Relaxed crystal structures

RbBaAs (F-43m), relaxed in r2SCAN:
{"group": "F-43m", "cell": {"a": 7.955}, "sites": [["As", "4a", 0, 0, 0], ["Ba", "4c", 0.25, 0.25, 0.25], ["Rb", "4d", 0.75, 0.75, 0.75]]}

Cs6WAs4 (P-43m), relaxed in r2SCAN:
{"group": "P-43m", "cell": {"a": 8.342}, "sites": [["W", "1a", 0, 0, 0], ["As", "4e", 0.1679, 0.1679, 0.1679], ["Cs", "3d", 0.5, 0, 0], ["Cs", "3c", 0, 0.5, 0.5]]}

KBaAs (F-43m), relaxed in r2SCAN:
{"group": "F-43m", "cell": {"a": 7.804}, "sites": [["As", "4a", 0, 0, 0], ["Ba", "4c", 0.25, 0.25, 0.25], ["K", "4d", 0.75, 0.75, 0.75]]}

As2Te3 (I213), relaxed in r2SCAN:
{"group": "I2_13", "cell": {"a": 10.459}, "sites": [["As", "8a", 0.1102, 0.1102, 0.1102], ["Te", "12b", 0.2861, 0, 0.25]]}

As2O3 (I213), relaxed in r2SCAN:
{"group": "I2_13", "cell": {"a": 7.038}, "sites": [["As", "8a", 0.2471, 0.2471, 0.2471], ["O", "12b", 0.2979, 0, 0.25]]}

SbAs (P213), relaxed in r2SCAN:
{"group": "P2_13", "cell": {"a": 6.171}, "sites": [["As", "4a", 0.2071, 0.2071, 0.2071], ["Sb", "4a", 0.7212, 0.7212, 0.7212]]}

RbRaAs (F-43m), relaxed in r2SCAN:
{"group": "F-43m", "cell": {"a": 8.095}, "sites": [["As", "4a", 0, 0, 0], ["Ra", "4c", 0.25, 0.25, 0.25], ["Rb", "4d", 0.75, 0.75, 0.75]]}

CsRaAs (F-43m), relaxed in r2SCAN:
{"group": "F-43m", "cell": {"a": 8.253}, "sites": [["As", "4a", 0, 0, 0], ["Ra", "4c", 0.25, 0.25, 0.25], ["Cs", "4d", 0.75, 0.75, 0.75]]}

RbRaAs (Pnma), relaxed in r2SCAN:
{"group": "Pnma", "cell": {"a": 8.914, "b": 5.627, "c": 9.968}, "sites": [["Rb", "4c", 0.0129, 0.25, 0.1742], ["Ra", "4c", 0.1577, 0.25, 0.5872], ["As", "4c", 0.2783, 0.25, 0.9059]]}

RbRaAs (P63/mmc), relaxed in r2SCAN:
{"group": "P6_3/mmc", "cell": {"a": 5.912, "c": 7.384}, "sites": [["Rb", "2a", 0, 0, 0], ["Ra", "2c", "1/3", "2/3", 0.25], ["As", "2d", "1/3", "2/3", 0.75]]}
